Relaxed structures from a DFT study of these cases:
- B in place of one Ru atom in the top plane of the Ru(10-10) surface
- B in place of one Ru atom 0.7 Å below the Ru(10-10) surface
- B in place of one Ru atom 3.0 Å below the Ru(10-10) surface
- B in place of one Ru atom 4.6 Å below the Ru(10-10) surface

They can include metastable forms, forms that only their symmetry keeps from distorting, and reference structures, such as a clean host or a free molecule. Many lattices were held, and may come from another functional. Learned potentials proposed many of the starting structures, and made any amorphous part.

A slab (1 B and 59 Ru atoms), relaxed in rev-vdW-DF2 with the first 18 atoms held:
60
Lattice="8.127 0 0 0 8.5463 0 0 0 23.7" pbc="T T F"
Ru 1.355 1.068 5.5
Ru 4.064 1.068 5.5
Ru 6.772 1.068 5.5
Ru 1.355 5.341 5.5
Ru 4.064 5.341 5.5
Ru 6.772 5.341 5.5
Ru 0 3.205 6.282
Ru 2.709 3.205 6.282
Ru 5.418 3.205 6.282
Ru 0 7.478 6.282
Ru 2.709 7.478 6.282
Ru 5.418 7.478 6.282
Ru 0 1.068 7.846
Ru 2.709 1.068 7.846
Ru 5.418 1.068 7.846
Ru 0 5.341 7.846
Ru 2.709 5.341 7.846
Ru 5.418 5.341 7.846
Ru 1.354 3.205 8.604
Ru 4.063 3.205 8.598
Ru 6.773 3.205 8.598
Ru 1.355 7.478 8.601
Ru 4.062 7.478 8.591
Ru 6.774 7.478 8.591
Ru 1.354 1.067 10.187
Ru 4.063 1.072 10.18
Ru 6.773 1.072 10.18
Ru 1.354 5.343 10.187
Ru 4.063 5.338 10.18
Ru 6.773 5.338 10.18
Ru 0.005 7.478 10.945
Ru 2.704 7.478 10.944
Ru 5.418 7.478 10.95
Ru 2.709 3.205 10.959
Ru 5.417 3.205 10.952
Ru 8.126 3.205 10.959
Ru 5.418 1.088 12.536
Ru 5.418 5.322 12.537
Ru 2.718 1.067 12.551
Ru 8.117 1.067 12.551
Ru 2.718 5.343 12.551
Ru 8.117 5.343 12.551
Ru 1.354 3.205 13.303
Ru 4.066 3.205 13.343
Ru 6.769 3.205 13.343
Ru 1.354 7.478 13.325
Ru 4.068 7.478 13.251
Ru 6.768 7.478 13.251
Ru 4.113 0.979 14.88
Ru 6.721 0.979 14.88
Ru 1.354 1.091 14.867
Ru 1.353 5.319 14.867
Ru 4.113 5.432 14.88
Ru 6.721 5.432 14.88
B 5.418 7.478 14.99
Ru 2.713 3.205 15.529
Ru 5.417 3.205 15.522
Ru 8.121 3.205 15.529
Ru 0.053 7.478 15.552
Ru 2.654 7.479 15.553

A slab (1 B and 59 Ru atoms), relaxed in rev-vdW-DF2 with the first 18 atoms held:
60
Lattice="8.127 0 0 0 8.5463 0 0 0 23.7" pbc="T T F"
Ru 1.355 1.068 5.5
Ru 4.064 1.068 5.5
Ru 6.772 1.068 5.5
Ru 1.355 5.341 5.5
Ru 4.064 5.341 5.5
Ru 6.772 5.341 5.5
Ru 0 3.205 6.282
Ru 2.709 3.205 6.282
Ru 5.418 3.205 6.282
Ru 0 7.478 6.282
Ru 2.709 7.478 6.282
Ru 5.418 7.478 6.282
Ru 0 1.068 7.846
Ru 2.709 1.068 7.846
Ru 5.418 1.068 7.846
Ru 0 5.341 7.846
Ru 2.709 5.341 7.846
Ru 5.418 5.341 7.846
Ru 1.355 3.205 8.596
Ru 4.064 3.206 8.596
Ru 6.772 3.206 8.6
Ru 1.355 7.478 8.596
Ru 4.064 7.477 8.596
Ru 6.772 7.477 8.6
Ru 1.362 1.068 10.18
Ru 4.078 1.068 10.174
Ru 6.789 1.068 10.2
Ru 1.355 5.341 10.18
Ru 4.062 5.342 10.186
Ru 6.773 5.342 10.191
Ru 0.006 3.207 10.949
Ru 2.71 3.204 10.948
Ru 0.006 7.476 10.949
Ru 2.71 7.479 10.948
Ru 5.419 3.209 10.951
Ru 5.419 7.474 10.951
Ru 2.718 1.069 12.529
Ru 5.413 1.069 12.532
Ru 8.114 1.069 12.526
Ru 5.413 5.342 12.549
Ru 0.012 5.341 12.555
Ru 2.689 5.341 12.557
Ru 1.339 3.153 13.336
Ru 4.064 3.23 13.302
Ru 6.767 3.222 13.301
Ru 1.339 7.53 13.336
Ru 4.064 7.454 13.302
Ru 6.767 7.461 13.3
B 1.877 1.061 14.563
Ru 4.148 1.069 14.844
Ru 6.808 1.069 14.849
Ru 1.36 5.342 14.855
Ru 4.033 5.341 14.894
Ru 6.789 5.342 14.897
Ru 2.67 3.092 15.498
Ru 5.393 3.218 15.547
Ru 8.118 3.166 15.504
Ru 5.393 7.465 15.547
Ru 8.118 7.52 15.504
Ru 2.67 7.592 15.499

A slab (1 B and 59 Ru atoms), relaxed in rev-vdW-DF2 with the first 18 atoms held:
60
Lattice="8.127 0 0 0 8.5463 0 0 0 23.7" pbc="T T F"
Ru 1.355 1.068 5.5
Ru 4.064 1.068 5.5
Ru 6.772 1.068 5.5
Ru 1.355 5.341 5.5
Ru 4.064 5.341 5.5
Ru 6.772 5.341 5.5
Ru 0 3.205 6.282
Ru 2.709 3.205 6.282
Ru 5.418 3.205 6.282
Ru 0 7.478 6.282
Ru 2.709 7.478 6.282
Ru 5.418 7.478 6.282
Ru 0 1.068 7.846
Ru 2.709 1.068 7.846
Ru 5.418 1.068 7.846
Ru 0 5.341 7.846
Ru 2.709 5.341 7.846
Ru 5.418 5.341 7.846
Ru 1.354 3.202 8.588
Ru 4.063 3.208 8.593
Ru 6.773 3.202 8.588
Ru 1.354 7.481 8.588
Ru 4.063 7.474 8.593
Ru 6.774 7.481 8.588
Ru 1.352 1.069 10.184
Ru 4.064 1.069 10.174
Ru 6.776 1.069 10.184
Ru 1.345 5.342 10.178
Ru 4.063 5.342 10.173
Ru 6.784 5.342 10.178
Ru 2.705 3.212 10.941
Ru 5.423 3.213 10.94
Ru 2.705 7.472 10.941
Ru 5.423 7.471 10.941
Ru 0.001 3.197 10.96
Ru 0.001 7.487 10.96
Ru 2.742 1.069 12.516
Ru 5.387 1.069 12.515
Ru 0.001 5.342 12.531
Ru 2.694 5.342 12.527
Ru 5.435 5.342 12.528
B 0.003 1.075 13.278
Ru 1.308 3.139 13.277
Ru 6.821 3.138 13.276
Ru 4.065 3.212 13.293
Ru 1.308 7.545 13.277
Ru 4.064 7.472 13.292
Ru 6.821 7.546 13.276
Ru 4.065 1.069 14.845
Ru 1.363 5.342 14.815
Ru 4.066 5.342 14.84
Ru 6.769 5.342 14.815
Ru 1.359 1.069 14.913
Ru 6.771 1.068 14.912
Ru 2.715 3.215 15.526
Ru 5.416 3.215 15.526
Ru 0.002 3.252 15.536
Ru 0.002 7.432 15.536
Ru 2.714 7.469 15.526
Ru 5.415 7.469 15.526

A slab (1 B and 59 Ru atoms), relaxed in rev-vdW-DF2 with the first 18 atoms held:
60
Lattice="8.127 0 0 0 8.5463 0 0 0 23.7" pbc="T T F"
Ru 1.355 1.068 5.5
Ru 4.064 1.068 5.5
Ru 6.772 1.068 5.5
Ru 1.355 5.341 5.5
Ru 4.064 5.341 5.5
Ru 6.772 5.341 5.5
Ru 0 3.205 6.282
Ru 2.709 3.205 6.282
Ru 5.418 3.205 6.282
Ru 0 7.478 6.282
Ru 2.709 7.478 6.282
Ru 5.418 7.478 6.282
Ru 0 1.068 7.846
Ru 2.709 1.068 7.846
Ru 5.418 1.068 7.846
Ru 0 5.341 7.846
Ru 2.709 5.341 7.846
Ru 5.418 5.341 7.846
Ru 1.358 3.199 8.597
Ru 4.064 3.206 8.593
Ru 6.775 3.205 8.592
Ru 1.358 7.483 8.591
Ru 4.064 7.474 8.593
Ru 6.776 7.481 8.59
Ru 1.365 1.063 10.206
Ru 4.066 1.064 10.174
Ru 6.761 1.057 10.172
Ru 4.071 5.341 10.176
Ru 6.787 5.35 10.179
Ru 1.361 5.357 10.181
Ru 5.422 3.221 10.947
Ru 0.008 3.188 10.953
Ru 2.716 3.209 10.951
Ru 0.011 7.496 10.989
Ru 2.718 7.471 10.956
Ru 5.424 7.458 10.95
B 7.597 1.375 12.136
Ru 2.721 1.056 12.537
Ru 5.409 1.054 12.525
Ru 0.02 5.336 12.531
Ru 2.713 5.33 12.536
Ru 5.447 5.341 12.536
Ru 6.826 3.143 13.277
Ru 1.346 3.166 13.287
Ru 4.079 3.197 13.304
Ru 1.35 7.477 13.292
Ru 4.079 7.471 13.306
Ru 6.839 7.503 13.277
Ru 1.356 1.047 14.844
Ru 4.08 1.058 14.845
Ru 1.381 5.33 14.825
Ru 6.777 5.347 14.827
Ru 6.83 1.052 14.857
Ru 4.085 5.335 14.856
Ru 0.019 3.233 15.518
Ru 2.721 3.184 15.529
Ru 5.459 3.178 15.524
Ru 0.02 7.437 15.531
Ru 2.731 7.475 15.544
Ru 5.449 7.489 15.538

A slab (1 B and 59 Ru atoms), relaxed in rev-vdW-DF2 with the first 18 atoms held:
60
Lattice="8.127 0 0 0 8.5463 0 0 0 23.7" pbc="T T F"
Ru 1.355 1.068 5.5
Ru 4.064 1.068 5.5
Ru 6.772 1.068 5.5
Ru 1.355 5.341 5.5
Ru 4.064 5.341 5.5
Ru 6.772 5.341 5.5
Ru 0 3.205 6.282
Ru 2.709 3.205 6.282
Ru 5.418 3.205 6.282
Ru 0 7.478 6.282
Ru 2.709 7.478 6.282
Ru 5.418 7.478 6.282
Ru 0 1.068 7.846
Ru 2.709 1.068 7.846
Ru 5.418 1.068 7.846
Ru 0 5.341 7.846
Ru 2.709 5.341 7.846
Ru 5.418 5.341 7.846
Ru 1.351 3.209 8.602
Ru 4.063 3.206 8.596
Ru 6.777 3.209 8.602
Ru 1.341 7.47 8.598
Ru 4.063 7.476 8.593
Ru 6.787 7.47 8.599
Ru 1.337 1.035 10.189
Ru 6.789 1.036 10.189
Ru 4.063 1.066 10.173
Ru 4.063 5.333 10.171
Ru 1.325 5.36 10.206
Ru 6.802 5.36 10.206
B -0.001 7.766 10.385
Ru 2.705 3.214 10.944
Ru 5.422 3.214 10.944
Ru 0 3.198 10.951
Ru 2.741 7.47 10.953
Ru 5.386 7.47 10.953
Ru 0 1.035 12.502
Ru 2.708 1.074 12.531
Ru 5.419 1.074 12.531
Ru 0 5.327 12.516
Ru 2.706 5.32 12.537
Ru 5.42 5.319 12.537
Ru 1.342 3.184 13.296
Ru 4.063 3.193 13.303
Ru 6.785 3.184 13.296
Ru 1.352 7.456 13.267
Ru 4.063 7.466 13.294
Ru 6.774 7.456 13.267
Ru 1.349 1.056 14.847
Ru 4.063 1.068 14.848
Ru 6.777 1.055 14.847
Ru 1.351 5.324 14.853
Ru 4.063 5.314 14.853
Ru 6.775 5.325 14.853
Ru -0.001 3.194 15.531
Ru 2.703 3.189 15.542
Ru 5.423 3.19 15.542
Ru 0 7.467 15.514
Ru 2.68 7.467 15.483
Ru 5.446 7.466 15.483

A slab (1 B and 59 Ru atoms), relaxed in rev-vdW-DF2 with the first 18 atoms held:
60
Lattice="8.127 0 0 0 8.5463 0 0 0 23.7" pbc="T T F"
Ru 1.355 1.068 5.5
Ru 4.064 1.068 5.5
Ru 6.772 1.068 5.5
Ru 1.355 5.341 5.5
Ru 4.064 5.341 5.5
Ru 6.772 5.341 5.5
Ru 0 3.205 6.282
Ru 2.709 3.205 6.282
Ru 5.418 3.205 6.282
Ru 0 7.478 6.282
Ru 2.709 7.478 6.282
Ru 5.418 7.478 6.282
Ru 0 1.068 7.846
Ru 2.709 1.068 7.846
Ru 5.418 1.068 7.846
Ru 0 5.341 7.846
Ru 2.709 5.341 7.846
Ru 5.418 5.341 7.846
Ru 1.356 3.204 8.601
Ru 4.062 3.205 8.589
Ru 6.781 3.205 8.595
Ru 1.335 7.478 8.587
Ru 4.063 7.478 8.589
Ru 6.78 7.478 8.587
Ru 1.329 1.015 10.201
Ru 4.072 1.07 10.167
Ru 6.795 1.061 10.181
Ru 4.072 5.34 10.167
Ru 6.796 5.349 10.181
Ru 1.33 5.394 10.2
Ru 0.006 3.205 10.934
Ru 2.705 3.204 10.934
Ru 5.436 3.205 10.932
Ru 2.782 7.478 10.942
Ru 5.438 7.478 10.936
B 0.587 7.466 11.118
Ru 0.006 1.039 12.483
Ru 2.718 1.088 12.529
Ru 5.429 1.078 12.519
Ru 2.718 5.319 12.529
Ru 5.429 5.33 12.52
Ru 0.006 5.368 12.484
Ru 1.345 3.203 13.285
Ru 4.074 3.204 13.293
Ru 6.791 3.203 13.289
Ru 1.346 7.476 13.256
Ru 4.083 7.477 13.289
Ru 6.773 7.477 13.264
Ru 1.367 1.058 14.835
Ru 4.077 1.074 14.843
Ru 6.787 1.072 14.84
Ru 1.368 5.349 14.835
Ru 4.077 5.333 14.842
Ru 6.787 5.336 14.84
Ru 0.011 3.204 15.519
Ru 2.709 3.203 15.525
Ru 5.434 3.204 15.532
Ru 0.016 7.477 15.509
Ru 2.725 7.477 15.509
Ru 5.463 7.477 15.484
